Relaxed surfaces of MoAsGe (C2/m)

Miller indices refer to the conventional cell with roughly a = 9.2 Å, b = 3.3 Å, c = 7.7 Å, beta = 119.5°. A slab's termination, or an adsorbate's site, needn't be the most stable one. Unless it was free, the lattice is the bulk crystal's, which may come from another functional.

A (20-1) slab (6 As, 6 Ge and 6 Mo atoms), relaxed in r2SCAN:
18
Lattice="3.2758 0 0 1.6379 6.8566 0 0 0 26.3005" pbc="T T F"
As 3.276 1.208 7.272
Ge 1.638 4.2 7.706
Mo 3.276 6.184 8.151
Mo 1.638 1.997 9.174
Ge 3.276 3.988 9.736
As 3.276 0.065 9.98
As 1.638 1.907 11.807
Ge 3.276 4.822 12.099
Mo 1.638 6.819 12.613
Mo 3.276 2.643 13.687
Ge 1.638 4.64 14.202
As 1.638 0.699 14.494
As 3.276 2.541 16.32
Ge 1.638 5.474 16.564
Mo 1.638 0.608 17.127
Mo 1.638 3.278 18.15
Ge 3.276 5.262 18.594
As 3.276 1.398 19.028

A (10-1) slab (8 As, 8 Ge and 8 Mo atoms), relaxed in r2SCAN:
24
Lattice="3.2758 0 0 0 8.7594 0 0 0 28.1047" pbc="T T F"
As 0 2.627 7.331
Ge 0 6.214 8.25
Mo 1.638 4.333 8.567
Mo 1.638 1.492 9.002
Ge 0 8.298 9.555
As 0 3.058 10.229
As 1.638 5.541 10.846
Ge 1.638 0.421 11.51
Mo 0 7.197 12.03
Mo 0 4.333 12.533
Ge 1.638 2.361 13.102
As 1.638 5.963 13.743
As 0 8.449 14.361
Ge 0 3.292 15.003
Mo 1.638 1.32 15.572
Mo 1.638 7.215 16.075
Ge 0 5.232 16.594
As 0 0.111 17.259
As 1.638 2.595 17.876
Ge 1.638 6.114 18.549
Mo 0 4.161 19.103
Mo 0 1.32 19.538
Ge 1.638 8.199 19.855
As 1.638 3.026 20.773
